Relaxed surfaces of PdMnF4 (R-3)

Miller indices refer to the conventional cell with roughly a = 7.5 Å, c = 18.3 Å. A slab's termination, or an adsorbate's site, needn't be the most stable one. Unless it was free, the lattice is the bulk crystal's, which may come from another functional.

A (0001) slab (32 F, 8 Mn and 8 Pd atoms, net moment 2 μB), relaxed in r2SCAN+U with the first 18 atoms held:
48
Lattice="7.4424 0 0 -3.7118 6.5098 0 0 0 25.5397" pbc="T T F"
Pd 1.877 1.017 11.194
Pd 5.599 1.017 11.194
F 3.739 2.123 11.216
Pd 0.021 4.272 11.194
Pd 3.743 4.272 11.194
F 3.746 6.42 11.173
F 1.201 2.788 12.267
F -1.84 3.94 12.303
F 0.708 6.046 12.271
F 1.879 0.198 13.237
F 6.295 1.374 13.254
F 3.056 4.628 13.251
F 3.747 2.059 14.144
Mn 1.888 3.152 14.243
Mn 5.609 3.152 14.243
Mn 0.032 6.407 14.243
Mn 3.753 6.407 14.243
F 0.029 4.246 14.342
F 2.973 0.369 7.206
F 5.629 2.348 7.205
F 2.588 3.669 7.224
F 3.736 6.482 7.921
Mn 3.732 2.126 8.026
F 0.007 4.304 8.021
Mn -0.061 2.154 8.175
Mn 1.914 5.314 8.175
Mn -1.797 5.473 8.182
F 4.955 0.582 9.124
F 1.788 1.811 9.133
F 4.46 4.005 9.124
F -0.687 2.508 10.141
F 1.884 4.571 10.112
F -1.135 5.77 10.148
F -2.573 4.861 15.108
F 0.799 1.671 15.159
F 1.863 6.205 15.171
F 2.975 0.178 16.326
F 5.751 2.322 16.278
F 2.534 3.649 16.308
Pd 3.767 2.048 17.309
Pd 0.068 2.063 17.321
Pd 1.892 5.31 17.328
F -3.628 6.364 17.269
Pd -1.809 5.278 17.366
F 0.016 4.238 17.561
F 4.932 0.442 18.233
F 1.808 1.886 18.27
F 4.587 3.838 18.26

A (10-11) slab (32 F, 8 Mn and 8 Pd atoms, net moment 2 μB), relaxed in r2SCAN+U with the first 18 atoms held:
48
Lattice="7.4445 0 0 3.6984 6.5009 0 0 0 25.5634" pbc="T T F"
F 5.618 1.237 11.207
Pd 3.731 0.113 11.267
Mn 7.453 0.113 11.267
Mn 5.58 3.364 11.267
Pd 9.302 3.364 11.267
F 5.542 5.49 11.326
F 2.516 1.567 12.281
F 7.409 3.659 12.304
F 3.061 4.876 12.32
F 7.419 0.901 13.244
F 4.876 2.987 13.273
F 8.152 6.296 13.31
F 5.538 5.56 14.239
Pd 1.868 1.235 14.319
Mn 5.591 1.235 14.319
Mn 3.718 4.485 14.319
Pd 7.44 4.485 14.319
F 9.342 3.41 14.399
F 7.561 5.295 7.242
F 1.098 0.733 7.328
F 4.563 3.88 7.272
F 5.646 1.152 7.985
F 1.938 3.375 8.137
Mn 5.623 5.489 8.126
Pd 9.348 5.517 8.123
Pd 3.803 2.246 8.155
Mn 7.554 2.208 8.281
F 3.085 0.581 9.151
F 6.376 3.682 9.214
F 3.644 5.775 9.203
F 8.137 1.794 10.224
F 3.77 3.141 10.311
F 8.609 5.141 10.336
F 6.686 2.7 15.197
F 10.056 5.983 15.338
F 3.757 1.504 15.39
F 4.327 4.013 16.363
F 7.602 5.294 16.382
F 1.177 0.966 16.457
Mn 3.758 2.252 17.323
Mn 9.459 5.603 17.303
F 5.727 1.305 17.424
Pd 5.647 5.552 17.415
Pd 7.535 2.363 17.494
F 9.343 3.404 17.63
F 3.18 0.612 18.295
F 6.45 3.767 18.385
F 3.713 5.711 18.353

A (01-12) slab (32 F, 8 Mn and 8 Pd atoms), relaxed in r2SCAN+U with the first 24 atoms held:
48
Lattice="7.4937 0 0 -0.1072 7.4786 0 0 0 23.9008" pbc="T T F"
F 0.647 1.926 9.822
F 5.569 3.089 9.827
F 4.366 5.57 9.779
F 1.779 6.763 9.776
Mn -0.04 3.73 10.633
Mn 3.707 3.73 10.633
Pd -0.093 7.469 10.633
Pd 3.653 7.469 10.633
F 1.845 4.371 11.438
F 6.767 5.534 11.443
F 5.635 0.697 11.49
F 3.048 1.89 11.486
F 4.907 3.677 12.419
F 3.692 6.233 12.411
F 1.216 0.014 12.459
F -0.012 2.56 12.451
Mn 1.864 1.858 13.268
Mn 5.611 1.858 13.268
Pd 1.81 5.597 13.268
Pd 5.557 5.597 13.268
F 6.314 0.038 14.117
F 3.74 1.155 14.085
F 2.512 3.702 14.078
F 7.422 4.961 14.126
F 5.505 3.248 7.124
F 1.763 7.283 7.12
F 0.372 2.007 7.168
F 3.918 5.544 7.216
Pd 6.016 1.503 7.86
Pd 2.201 1.606 7.879
Mn 5.614 5.026 8.148
Mn 2.099 5.522 8.087
F 4.061 1.068 8.586
F 6.375 7.175 8.636
F 2.618 3.503 8.712
F 0.143 4.792 8.686
F 0.864 1.549 15.219
F 4.434 5.362 15.222
F 5.921 2.9 15.298
F 1.978 6.67 15.259
Mn -0.054 6.851 15.75
Mn 3.941 7.391 15.788
Pd 0.378 3.335 16.039
Pd 4.055 3.461 16.021
F 2.219 3.857 16.727
F 5.75 7.38 16.678
F 3.725 1.662 16.771
F 7.34 5.069 16.789

A (11-23) slab (64 F, 16 Mn and 16 Pd atoms, net moment 2 μB), relaxed in r2SCAN+U with the first 39 atoms held:
96
Lattice="7.4794 0 0 -3.5738 12.4201 0 0 0 28.4953" pbc="T T F"
F 0.673 3.579 11.409
F -0.065 0.399 11.816
F 5.654 2.501 11.861
F 5.724 5.381 12.349
F 3.792 7.499 12.478
F 4.424 0.173 12.948
Mn 0.005 2.243 12.924
Pd 3.744 2.243 12.924
F 3.065 4.313 12.901
Pd -1.782 8.453 12.924
Mn 1.958 8.453 12.924
F 2.687 10.489 12.873
F 1.228 6.417 12.976
F 0.123 9.407 13.371
F -1.809 11.526 13.5
F 1.835 1.985 13.988
F 0.074 4.087 14.033
F 6.816 0.907 14.44
F 4.981 3.017 14.525
Mn 1.904 5.061 14.514
Pd 5.644 5.061 14.514
F -1.173 7.105 14.503
Pd 0.117 11.271 14.514
Mn 3.857 11.271 14.514
F 4.471 9.214 14.588
F 3.733 6.035 14.996
F 1.972 8.136 15.041
F 2.043 11.016 15.529
F 3.685 0.714 15.658
Mn 1.85 1.668 16.104
Pd 5.59 1.668 16.104
F 2.579 3.704 16.053
F 0.743 5.809 16.128
Pd 0.063 7.878 16.104
Mn 3.803 7.878 16.104
F -0.616 9.948 16.081
F -2.453 12.052 16.156
F 0.015 2.623 16.551
F 5.563 4.741 16.68
F 5.624 0.299 7.544
F 3.074 1.907 8.231
F 0.216 10.483 8.324
Mn 3.795 0.043 8.481
Pd 7.342 0.083 8.477
F -2.246 9.203 8.749
F 0.009 2.18 8.883
F -1.872 12.222 9.231
F 3.02 10.834 9.619
Pd 1.921 2.945 9.71
F -1.003 4.772 9.721
F 4.118 7.009 9.7
Pd 3.524 8.871 9.674
Mn 5.722 2.946 9.839
Mn -0.467 9.27 9.823
F 5.037 0.898 9.98
F 3.841 3.779 10.143
F 1.793 5.699 10.332
F 1.782 8.685 10.715
F 0.208 11.049 10.843
F -0.653 7.673 11.136
F 2.474 1.55 11.268
Mn 0.034 5.649 11.283
Pd 3.714 5.664 11.289
F -2.122 9.859 11.346
Mn 2.056 11.821 11.378
Pd -1.705 11.923 11.394
F -1.82 7.594 17.025
F 3.814 9.694 17.257
Mn 3.702 4.513 17.636
F 3.447 6.566 17.645
Pd -0.015 4.501 17.686
F 6.068 0.324 17.832
F 4.438 2.512 17.805
Mn -1.819 10.648 17.827
Pd 1.927 10.579 17.775
F 1.288 8.438 17.948
F 2.09 1.359 18.111
F 1.913 4.352 18.514
F 0.074 11.509 18.453
F -0.273 6.332 18.984
F -0.797 3.013 19.124
Mn 5.092 7.266 19.052
F -1.586 9.107 19.148
Pd -0.104 1.094 19.249
Mn 3.721 1.08 19.179
F -2.907 11.692 19.266
F 4.843 5.168 19.412
Pd 1.518 7.068 19.494
F 3.29 7.78 19.981
F 3.246 3.285 20.532
F 5.051 1.453 20.583
Mn 5.286 3.525 20.611
F 1.043 1.794 20.795
Pd 1.339 3.769 20.953
F 1.69 5.743 21.013
F -0.537 4.113 21.572
